Relaxed structures from a DFT study of Zn on Hf's site near the interface of amorphous HfO2 on amorphous In3GaZn2O8

They can include metastable forms and reference structures, such as a clean host or a free molecule. Learned potentials proposed many of the starting structures, and made any amorphous part.

A periodic cell (Ga10Hf39In30O160Zn21, charge +1, net moment 1 μB), relaxed in r2SCAN:
260
Lattice="11 0 0 0 11 0 0 0 26.6804" pbc="T T T"
O 7.894 0.859 0.053
In 1.698 9.228 0.243
O 4.33 5.735 0.316
O 5.048 0.019 0.542
O 3.444 8.245 0.719
Ga 0.856 4.054 0.76
O 10.498 5.359 0.889
In 9.633 1.794 0.961
Zn 4.996 1.893 1.063
O 0.356 7.774 1.133
O 7.005 5.308 1.403
Zn 6.904 7.378 1.441
O 7.421 9.569 1.48
O 8.833 7.311 1.616
In 9.654 9.342 1.779
O 0.586 2.597 1.95
In 4.812 9.479 1.936
O 0.712 10.192 1.914
In 1.878 0.933 2.014
O 1.932 5.042 1.992
Zn 7.171 0.421 2.074
In 3.647 6.491 2.095
In 8.878 5.216 2.336
O 3.557 2.151 2.429
Zn 5.907 4.107 2.382
Ga 0.72 6.443 2.405
O 9.185 0.342 2.464
O 6.408 2.256 2.485
O 9.125 3.152 2.766
O 5.375 7.597 2.757
O 3.133 10.399 2.965
Zn 3.024 3.792 3.306
O 2.105 7.324 3.291
O 4.607 4.999 3.445
O 5.821 10.707 3.458
O 10.495 5.887 3.656
In 1.538 9.231 3.72
Zn 4.278 0.848 3.815
O 10.264 9.059 3.89
Zn 7.704 2.38 3.953
In 10.992 3.355 3.987
O 7.882 5.595 4.238
O 0.681 1.234 4.256
In 9.928 0.093 4.507
In 5.764 6.551 4.652
In 9.231 7.35 4.666
O 1.854 3.921 4.802
O 7.273 8.07 4.88
O 8 0.677 4.955
In 6.644 9.937 5.277
O 3.506 1.339 5.463
O 9.8 3.636 5.644
O 7.054 3.076 5.683
O 3.84 6.901 5.67
Ga 8.104 4.621 5.846
O 1.852 9.295 5.772
In 1.544 1.128 6.217
In 2.614 5.253 6.21
O 4.745 9.713 6.283
O 6.304 5.479 6.368
O 10.652 0.023 6.515
O 9.906 7.913 6.547
Ga 3.366 8.462 6.522
Ga 4.27 0.412 6.876
Zn 5.513 3.587 6.867
In 7.639 1.408 6.974
Zn 0.314 9.158 6.979
O 7.432 10.338 7.192
O 5.566 1.583 7.407
O 8.82 5.299 7.44
O 3.842 4.232 7.498
O 1.031 5.508 7.48
In 10.583 3.961 7.669
O 2.753 0.297 7.888
O 0.863 2.239 7.913
Ga 9.162 7.032 7.94
O 9.087 2.319 8.091
Zn 6.381 6.055 8.178
O 2.867 8.085 8.266
In 10.331 0.573 8.559
O 6.343 4.08 8.808
O 7.554 7.536 8.755
O 0.516 9.754 8.86
Zn 1.486 6.713 8.971
In 7.039 9.649 9.085
Zn 2.151 1.939 9.34
O 10.437 7.004 9.281
Zn 5.422 1.302 9.412
In 2.663 9.799 9.513
In 4.324 4.471 9.561
O 4.999 10.37 9.592
O 7.293 1.2 9.698
O 9.066 10.02 9.716
In 8.019 3.348 9.767
O 10.047 4.235 9.801
O 5.283 6.435 9.824
O 4.001 2.449 9.877
O 2.655 5.637 10.248
Ga 10.526 8.784 10.242
O 10.433 1.192 10.521
O 2.328 0.459 10.733
O 1.357 8.009 10.711
Ga 9.813 5.894 10.793
In 7.014 7.053 11.023
In 3.753 7.207 11.093
In 8.524 0.538 11.243
O 1.67 2.961 11.195
O 8.018 5.248 11.204
O 6.699 9.108 11.189
O 9.187 7.651 11.312
In 10.617 3.029 11.581
O 3.575 9.169 11.59
Ga 5.183 10.132 11.569
Zn 0.762 0.368 11.811
O 8.502 2.67 11.783
In 3.586 1.932 11.914
O 4.071 4.078 12.122
In 2.038 4.785 12.136
O 10.812 9.681 12.082
O 5.467 0.911 12.221
O 10.865 5.213 12.207
O 5.379 6.784 12.531
In 1.317 8.312 12.792
Zn 8.079 4.181 12.938
In 9.129 8.763 13.086
O 8.17 10.723 13.098
O 10.849 1.52 13.151
O 2.584 6.593 13.209
Ga 4.998 5.129 13.278
O 2.669 1.006 13.574
O 5.252 9.886 13.668
O 6.432 4.164 13.843
O 10.687 7.452 13.884
O 1.238 3.902 13.987
O 7.714 7.622 13.998
Zn 5.875 8.062 13.98
Hf 6.347 0.5 14.234
Zn 3.426 10.338 14.338
Hf 10.974 5.54 14.437
Zn 9.709 0.689 14.535
O 9.261 4.418 14.486
Hf 1.259 1.969 14.661
O 2.198 8.815 14.658
O 4.346 5.362 15.025
O 5.197 2.008 15.104
Hf 3.113 7.029 15.344
O 0.441 0.086 15.415
O 8.047 0.572 15.402
O 10.307 2.525 15.581
Zn 8.296 6.814 15.592
O 4.865 8.041 15.643
Hf 5.81 3.955 15.809
O 1.478 5.93 15.851
O 2.426 2.405 16.242
O 5.823 10.832 16.164
O 9.95 5.981 16.295
O 3.099 10.775 16.258
O 7.426 2.862 16.476
O 7.092 5.434 16.451
Hf 9.147 3.971 16.617
Hf 1.348 9.8 16.68
Hf 4.324 1.258 16.873
O 7.602 8.072 16.953
O 2.493 7.909 17.249
Hf 5.775 9.015 17.174
Hf 7.78 0.986 17.346
O 10.795 8.375 17.318
O 4.617 3.461 17.351
O 0.107 4.09 17.58
Hf 0.67 6.52 17.689
O 9.472 10.791 17.656
Hf 2.023 3.372 17.929
O 9.287 2.194 18.191
O 5.934 1.328 18.339
Hf 9.023 8.887 18.296
Hf 7.01 6.15 18.405
O 5.283 7.457 18.4
O 8.56 4.706 18.455
O 4.459 9.971 18.514
O 7.204 10.093 18.496
O 1.291 10.737 18.458
O 3.359 1.915 18.687
O 2.197 5.233 18.699
Hf 10.487 0.628 19.237
O 0.912 2.191 19.166
O 5.892 4.922 19.349
O 10.741 5.872 19.414
O 8.303 7.341 19.39
Hf 3.567 8.202 19.367
Hf 5.249 3.067 19.458
Hf 10.122 3.763 19.515
O 1.459 7.771 19.646
O 10.02 9.574 19.945
Hf 5.888 10.705 20.04
Hf 2.503 0.705 20.105
O 6.882 2.604 20.491
Hf 1.471 5.833 20.648
O 4.544 1.071 20.742
O 9.808 2.012 20.715
O 3.563 6.642 20.661
O 2.688 9.725 20.725
O 8.766 4.69 20.828
Zn 9.332 6.614 20.926
O 5.053 9.046 20.886
O 0.624 0.225 21.008
O 4.235 3.692 21.124
O 0.509 4.005 21.078
Hf 0.66 9.063 21.174
O 7.318 10.631 21.388
O 2.304 1.919 21.755
O 0.136 7.041 21.828
Hf 0.315 2.126 22.109
Hf 7.543 3.524 22.077
O 8.09 7.545 22.135
Hf 4.349 5.494 22.181
O 6.345 5.178 22.353
O 2.237 5.624 22.535
Hf 3.885 9.131 22.587
Hf 8.186 9.447 22.647
Hf 4.16 2.154 22.654
O 1.947 8.595 22.831
O 10.203 9.427 22.778
O 4.2 0.029 23.117
O 8.685 5.079 23.2
O 6.225 2.373 23.286
O 8.938 2.488 23.347
O 4.764 7.356 23.257
O 4.025 4.046 23.61
O 0.613 0.643 23.746
Hf 7.262 6.516 23.712
O 0.474 3.212 23.847
Hf 1.306 6.869 23.773
O 7.217 8.603 24.26
O 8.579 10.844 24.31
O 3.236 1.827 24.577
Hf 9.759 4.105 24.589
Hf 7.526 1.665 24.705
Hf 10.495 10.219 24.677
O 6.128 0.16 24.939
O 10.895 5.877 24.856
O 3.745 9.189 24.858
O 5.742 5.769 24.982
O 2.778 6.312 25.038
O 0.558 8.466 25.235
Hf 4.13 0.102 25.262
Hf 1.204 1.843 25.297
O 8.375 6.246 25.494
Hf 4.473 7.351 25.549
O 8.105 3.395 25.626
Hf 3.867 4.303 25.581
Hf 7.287 9.809 26.011
O 10.834 0.513 26.218
O 10.65 3.055 26.241
O 9.28 9.091 26.224
O 2.194 3.48 26.307
Zn 6.816 4.702 26.251
Hf 10.019 7.06 26.319
O 5.312 3.156 26.357
O 2.381 0.289 26.518
O 6.014 8.28 26.595

A periodic cell (Ga10Hf39In30O160Zn21, charge +2), relaxed in r2SCAN:
260
Lattice="11 0 0 0 11 0 0 0 26.6804" pbc="T T T"
O 7.886 0.836 0.05
In 1.678 9.227 0.247
O 4.278 5.719 0.326
O 5.031 0.003 0.537
O 3.426 8.239 0.727
Ga 0.867 4.056 0.76
O 10.486 5.353 0.88
In 9.611 1.811 0.951
Zn 4.983 1.873 1.064
O 0.335 7.782 1.141
O 6.987 5.319 1.405
Zn 6.905 7.399 1.409
O 7.392 9.548 1.469
O 8.833 7.315 1.653
In 9.63 9.362 1.782
In 4.806 9.477 1.946
O 0.701 10.199 1.916
In 1.856 0.941 2.029
O 0.568 2.607 1.953
O 1.917 5.043 2.006
Zn 7.163 0.406 2.067
In 3.63 6.49 2.116
In 8.862 5.217 2.335
O 3.543 2.151 2.428
Zn 5.884 4.103 2.354
Ga 0.702 6.446 2.405
O 9.175 0.361 2.466
O 6.389 2.252 2.488
O 5.368 7.591 2.748
O 9.105 3.159 2.777
O 3.124 10.402 2.969
Zn 3.016 3.786 3.318
O 2.084 7.323 3.304
O 4.601 4.993 3.452
O 5.81 10.708 3.466
O 10.482 5.878 3.658
In 1.522 9.235 3.719
Zn 4.267 0.849 3.816
O 10.249 9.078 3.892
Zn 7.678 2.375 3.95
In 10.982 3.378 3.98
O 7.873 5.605 4.25
O 0.676 1.252 4.253
In 9.921 0.116 4.505
In 5.762 6.553 4.641
In 9.218 7.366 4.65
O 1.846 3.926 4.817
O 7.257 8.071 4.909
O 7.989 0.689 4.968
In 6.632 9.945 5.282
O 3.504 1.367 5.462
O 7.063 3.085 5.701
O 9.805 3.65 5.658
O 3.843 6.92 5.67
Ga 8.117 4.63 5.846
O 1.843 9.315 5.772
In 1.537 1.161 6.21
In 2.619 5.274 6.199
O 4.733 9.739 6.29
O 6.283 5.47 6.374
O 10.641 0.058 6.521
O 9.906 7.926 6.533
Ga 3.357 8.483 6.517
Ga 4.262 0.439 6.876
Zn 5.519 3.602 6.859
In 7.649 1.414 6.991
Zn 0.298 9.189 6.969
O 7.411 10.353 7.2
O 5.562 1.615 7.408
O 8.809 5.319 7.444
O 3.85 4.243 7.49
O 1.048 5.53 7.493
In 10.588 3.987 7.677
O 2.743 0.331 7.889
O 0.862 2.266 7.919
Ga 9.155 7.059 7.928
O 9.094 2.337 8.108
Zn 6.384 6.074 8.178
O 2.858 8.106 8.263
In 10.353 0.604 8.579
O 6.337 4.098 8.803
O 7.551 7.56 8.75
O 0.51 9.777 8.856
Zn 1.476 6.749 8.979
In 7.032 9.676 9.094
Zn 2.152 1.948 9.336
O 10.428 7.035 9.27
Zn 5.418 1.328 9.419
In 2.655 9.819 9.503
In 4.323 4.488 9.563
O 4.977 10.401 9.591
O 7.288 1.225 9.69
O 9.063 10.061 9.727
In 8.02 3.389 9.758
O 10.056 4.267 9.797
O 5.29 6.446 9.826
O 3.99 2.467 9.877
O 2.652 5.667 10.236
Ga 10.521 8.826 10.249
O 10.458 1.211 10.56
O 2.312 0.475 10.726
O 1.329 8.021 10.701
Ga 9.822 5.938 10.783
In 7.025 7.083 11.023
In 3.775 7.216 11.103
In 8.525 0.584 11.247
O 1.66 2.971 11.208
O 8.031 5.286 11.181
O 6.659 9.119 11.168
O 9.198 7.7 11.32
In 10.606 3.072 11.588
O 3.545 9.179 11.582
Ga 5.155 10.15 11.566
O 8.498 2.714 11.767
Zn 0.801 0.443 11.895
In 3.582 1.957 11.922
O 4.069 4.103 12.089
In 2.039 4.811 12.121
O 10.849 9.733 12.093
O 5.445 0.923 12.218
O 10.876 5.255 12.19
O 5.401 6.788 12.535
In 1.348 8.351 12.788
Zn 8.073 4.237 12.919
In 9.157 8.821 13.103
O 8.103 10.728 13.058
O 10.799 1.566 13.194
O 2.606 6.617 13.184
Ga 5.006 5.127 13.264
O 2.585 1.005 13.529
O 5.227 9.894 13.663
O 6.416 4.118 13.804
O 10.713 7.505 13.883
O 1.241 3.944 13.971
O 7.736 7.678 14.002
Zn 5.893 8.081 13.972
Hf 6.366 0.477 14.218
Zn 3.401 10.383 14.323
O 9.204 4.593 14.449
Hf 10.976 5.591 14.412
Zn 9.763 0.789 14.684
Hf 1.236 2.044 14.714
O 2.237 8.809 14.666
O 4.341 5.332 15.006
O 5.201 1.978 15.09
Hf 3.143 7.016 15.33
O 0.49 0.042 15.386
O 8.074 0.519 15.4
Zn 8.303 6.755 15.544
O 4.896 8.018 15.638
O 10.426 2.51 15.687
Hf 5.826 3.936 15.783
O 1.488 5.952 15.839
O 5.864 10.814 16.173
O 2.468 2.427 16.25
O 9.988 5.974 16.308
O 3.131 10.779 16.257
O 7.473 2.841 16.422
O 7.037 5.45 16.398
Hf 9.209 3.937 16.522
Hf 1.374 9.79 16.652
Hf 4.36 1.246 16.867
O 7.623 8.016 16.961
Hf 5.797 8.982 17.17
Hf 7.788 0.958 17.349
O 2.535 7.878 17.261
O 10.823 8.371 17.3
O 4.686 3.424 17.36
O 0.102 4.06 17.626
O 9.492 10.767 17.643
Hf 0.705 6.535 17.672
Hf 2.018 3.325 17.963
O 9.227 2.139 18.285
O 8.581 4.688 18.348
Hf 9.044 8.862 18.271
O 5.965 1.295 18.356
Hf 7.051 6.126 18.354
O 5.304 7.415 18.4
O 4.475 9.922 18.515
O 7.224 10.051 18.487
O 1.316 10.681 18.459
O 3.385 1.889 18.689
O 2.192 5.202 18.681
O 0.927 2.101 19.15
Hf 10.493 0.582 19.252
O 5.962 4.869 19.326
Hf 3.567 8.149 19.338
O 10.702 5.828 19.372
O 8.331 7.302 19.382
Hf 5.256 3.02 19.458
Hf 10.014 3.707 19.553
O 1.441 7.712 19.62
O 10.02 9.534 19.941
Hf 5.902 10.642 20.038
Hf 2.525 0.641 20.077
O 6.906 2.656 20.511
Hf 1.466 5.78 20.644
O 3.549 6.592 20.645
O 4.595 1.048 20.731
O 9.845 1.937 20.75
O 2.708 9.657 20.704
O 8.85 4.613 20.934
Zn 9.302 6.543 20.919
O 5.074 9.001 20.904
O 0.661 0.164 21.006
O 0.562 3.941 21.007
O 4.244 3.678 21.113
Hf 0.664 9.024 21.16
O 7.359 10.621 21.35
O 2.342 1.87 21.722
O 0.109 6.983 21.784
Hf 0.369 2.081 22.099
Hf 7.563 3.616 22.126
Hf 4.328 5.47 22.188
O 8.122 7.51 22.151
O 6.323 5.24 22.312
O 2.211 5.605 22.535
Hf 4.186 2.125 22.647
Hf 3.882 9.096 22.586
Hf 8.218 9.438 22.619
O 1.938 8.536 22.807
O 10.23 9.402 22.775
O 4.199 10.995 23.105
O 6.225 2.381 23.295
O 4.774 7.335 23.282
O 8.93 2.51 23.37
O 8.522 5.077 23.442
O 4.008 4.019 23.599
O 0.636 0.624 23.746
Hf 7.172 6.573 23.75
O 0.502 3.19 23.825
Hf 1.27 6.843 23.784
O 7.203 8.652 24.215
O 8.585 10.855 24.284
O 3.26 1.808 24.574
Hf 9.786 4.037 24.596
Hf 7.52 1.664 24.717
Hf 10.491 10.218 24.68
O 10.807 5.88 24.838
O 6.119 0.161 24.941
O 3.704 9.165 24.853
O 5.685 5.719 24.996
O 2.732 6.291 25.035
O 0.547 8.456 25.232
Hf 4.123 0.073 25.259
Hf 1.227 1.824 25.305
Hf 3.895 4.268 25.581
O 8.249 6.401 25.599
Hf 4.419 7.335 25.578
O 8.15 3.357 25.708
Hf 7.279 9.805 26.009
O 10.83 0.515 26.214
O 10.684 3.044 26.236
Zn 6.867 4.719 26.24
O 9.277 9.112 26.23
O 2.213 3.462 26.318
Hf 9.986 7.067 26.332
O 5.338 3.141 26.367
O 2.375 0.283 26.512
O 5.991 8.264 26.544

A periodic cell (Ga10Hf39In30O160Zn21), relaxed in r2SCAN:
260
Lattice="11 0 0 0 11 0 0 0 26.6804" pbc="T T T"
O 7.911 0.856 0.008
O 5.233 3.297 0
O 4.27 5.8 0.334
In 1.679 9.255 0.253
O 5.038 10.956 0.516
O 3.425 8.275 0.738
Ga 0.845 4.071 0.752
In 9.59 1.833 0.946
O 10.465 5.362 0.875
Zn 4.92 1.767 1.103
O 0.357 7.781 1.129
O 7.006 5.367 1.373
Zn 6.909 7.423 1.409
O 7.388 9.585 1.47
O 8.848 7.339 1.672
In 9.608 9.375 1.786
O 0.542 2.627 1.947
O 0.68 10.198 1.917
Zn 5.729 4.076 1.971
O 1.908 5.049 1.994
In 4.803 9.482 1.973
Zn 7.169 0.421 2.112
In 1.802 0.948 2.087
In 3.613 6.517 2.133
In 8.835 5.223 2.341
O 6.375 2.239 2.447
Ga 0.688 6.444 2.393
O 9.186 0.379 2.46
O 3.5 2.126 2.464
O 9.086 3.168 2.777
O 5.363 7.6 2.755
O 3.099 10.393 2.981
Zn 3.037 3.804 3.318
O 4.631 4.971 3.341
O 2.06 7.318 3.316
O 5.781 10.703 3.494
O 10.485 5.865 3.656
In 1.499 9.228 3.726
Zn 4.24 0.835 3.846
Zn 7.6 2.424 3.926
O 10.241 9.09 3.903
In 10.967 3.41 3.978
O 0.672 1.257 4.245
O 7.891 5.608 4.261
In 9.899 0.138 4.5
In 5.777 6.499 4.603
In 9.212 7.366 4.644
O 1.847 3.926 4.803
O 7.963 0.692 4.941
O 7.25 8.065 4.881
In 6.624 9.929 5.288
O 3.487 1.348 5.492
O 3.837 6.891 5.646
O 7.047 3.084 5.694
O 9.8 3.648 5.662
O 1.839 9.289 5.775
Ga 8.101 4.625 5.859
In 1.524 1.151 6.218
In 2.604 5.259 6.214
O 4.729 9.715 6.306
O 6.288 5.478 6.365
O 10.636 0.047 6.509
O 9.893 7.911 6.534
Ga 3.358 8.45 6.509
Ga 4.25 0.411 6.901
Zn 5.501 3.589 6.873
In 7.632 1.411 6.961
Zn 0.289 9.172 6.964
O 7.432 10.341 7.194
O 5.558 1.58 7.412
O 3.827 4.231 7.503
O 8.8 5.301 7.461
O 1.02 5.521 7.481
In 10.577 3.973 7.679
O 2.725 0.304 7.899
O 0.85 2.25 7.921
Ga 9.146 7.043 7.932
O 9.075 2.319 8.094
Zn 6.367 6.063 8.17
O 2.858 8.085 8.256
In 10.323 0.583 8.57
O 7.54 7.551 8.748
O 6.331 4.081 8.807
O 0.494 9.76 8.846
Zn 1.477 6.729 8.969
In 7.027 9.669 9.089
Zn 2.138 1.929 9.346
O 10.42 7.018 9.274
Zn 5.416 1.313 9.423
In 2.638 9.793 9.511
In 4.314 4.468 9.565
O 4.975 10.382 9.588
O 7.284 1.206 9.709
O 9.055 10.038 9.727
In 8.014 3.36 9.76
O 10.049 4.24 9.802
O 5.28 6.432 9.824
O 3.984 2.446 9.88
O 2.647 5.652 10.237
Ga 10.515 8.802 10.248
O 10.44 1.201 10.539
O 2.309 0.452 10.736
O 1.338 8.029 10.698
Ga 9.813 5.913 10.78
In 7.018 7.066 11.013
In 3.765 7.2 11.105
O 1.657 2.962 11.197
O 8.02 5.264 11.176
O 6.657 9.1 11.166
In 8.527 0.563 11.255
O 9.186 7.673 11.322
In 10.607 3.044 11.599
O 3.553 9.162 11.59
Ga 5.159 10.136 11.566
O 8.496 2.695 11.777
Zn 0.777 0.407 11.872
In 3.569 1.933 11.925
O 4.068 4.086 12.088
In 2.035 4.794 12.119
O 10.821 9.708 12.083
O 5.44 0.906 12.221
O 10.873 5.241 12.186
O 5.396 6.774 12.534
In 1.35 8.351 12.783
Zn 8.078 4.224 12.923
In 9.146 8.799 13.101
O 8.09 10.704 13.059
O 10.819 1.536 13.18
O 2.598 6.603 13.179
Ga 5.001 5.112 13.263
O 2.613 1.009 13.56
O 5.232 9.876 13.668
O 6.419 4.117 13.804
O 10.718 7.501 13.878
O 1.239 3.933 13.969
O 7.735 7.65 14.006
Zn 5.893 8.062 13.976
Hf 6.367 0.462 14.223
Zn 3.407 10.379 14.334
O 9.218 4.582 14.445
Hf 10.984 5.588 14.406
Zn 9.779 0.752 14.689
Hf 1.224 2.033 14.718
O 2.251 8.796 14.658
O 4.334 5.321 15
O 5.214 1.971 15.094
Hf 3.146 7.01 15.333
O 0.501 0.001 15.383
O 8.077 0.509 15.399
Zn 8.304 6.738 15.557
O 4.904 8.005 15.648
O 10.435 2.464 15.684
Hf 5.839 3.937 15.787
O 1.496 5.941 15.835
O 5.859 10.805 16.173
O 2.471 2.42 16.255
O 9.999 5.964 16.296
O 3.135 10.769 16.269
O 7.492 2.848 16.413
O 6.99 5.482 16.398
Hf 9.259 3.904 16.509
Hf 1.385 9.773 16.669
Hf 4.362 1.247 16.867
O 7.643 8.03 16.956
Hf 5.812 8.976 17.174
Hf 7.805 0.965 17.344
O 2.542 7.873 17.258
O 10.83 8.352 17.315
O 4.697 3.421 17.356
O 0.132 4.08 17.628
O 9.505 10.77 17.646
Hf 0.7 6.498 17.681
Hf 2.021 3.336 17.962
O 9.242 2.149 18.28
O 8.599 4.691 18.31
Hf 9.057 8.861 18.28
O 5.978 1.302 18.35
Hf 7.069 6.11 18.361
O 5.315 7.421 18.408
O 4.49 9.928 18.52
O 7.236 10.059 18.488
O 1.326 10.672 18.468
O 3.4 1.894 18.693
O 2.22 5.213 18.692
O 0.949 2.099 19.15
Hf 10.506 0.597 19.252
O 5.968 4.867 19.328
Hf 3.584 8.156 19.345
O 10.723 5.852 19.402
O 8.337 7.309 19.385
Hf 5.268 3.024 19.467
Hf 10.021 3.741 19.547
O 1.466 7.729 19.633
O 10.03 9.544 19.951
Hf 5.917 10.661 20.034
Hf 2.535 0.655 20.084
O 6.896 2.636 20.53
Hf 1.476 5.79 20.646
O 4.601 1.054 20.738
O 9.859 1.954 20.739
O 3.569 6.616 20.671
O 2.726 9.673 20.714
O 8.858 4.622 20.926
Zn 9.317 6.545 20.926
O 5.095 9.017 20.905
O 0.672 0.178 21.011
O 0.585 3.95 21.005
O 4.256 3.688 21.133
Hf 0.682 9.031 21.161
O 7.374 10.633 21.348
O 2.359 1.877 21.737
O 0.133 7.002 21.811
Hf 0.38 2.109 22.089
Hf 7.573 3.643 22.105
Hf 4.333 5.476 22.207
O 8.137 7.524 22.154
O 6.326 5.267 22.293
O 2.217 5.604 22.543
Hf 3.899 9.107 22.58
Hf 8.237 9.45 22.613
Hf 4.204 2.142 22.661
O 1.959 8.55 22.812
O 10.251 9.413 22.778
O 4.208 0.005 23.108
O 6.24 2.402 23.311
O 8.962 2.526 23.341
O 4.801 7.354 23.286
O 8.496 5.086 23.466
O 4.035 4.027 23.634
Hf 7.165 6.605 23.732
O 0.655 0.641 23.751
O 0.519 3.207 23.821
Hf 1.276 6.857 23.775
O 7.204 8.689 24.205
O 8.609 10.868 24.261
O 3.287 1.823 24.597
Hf 9.794 4.055 24.575
Hf 7.565 1.663 24.686
Hf 10.508 10.232 24.678
O 10.811 5.897 24.836
O 3.694 9.173 24.847
O 6.126 0.199 24.941
O 5.688 5.733 25.002
O 2.75 6.29 25.027
O 0.555 8.471 25.233
Hf 4.126 0.073 25.253
Hf 1.236 1.837 25.309
Hf 3.879 4.336 25.614
O 8.248 6.466 25.596
Hf 4.43 7.367 25.588
O 8.133 3.374 25.68
Hf 7.279 9.834 26.02
O 10.845 0.529 26.214
O 10.667 3.054 26.223
Zn 6.987 4.848 26.187
O 9.283 9.138 26.229
O 2.189 3.505 26.297
Hf 9.989 7.09 26.332
O 2.385 0.301 26.517
O 6.002 8.281 26.533
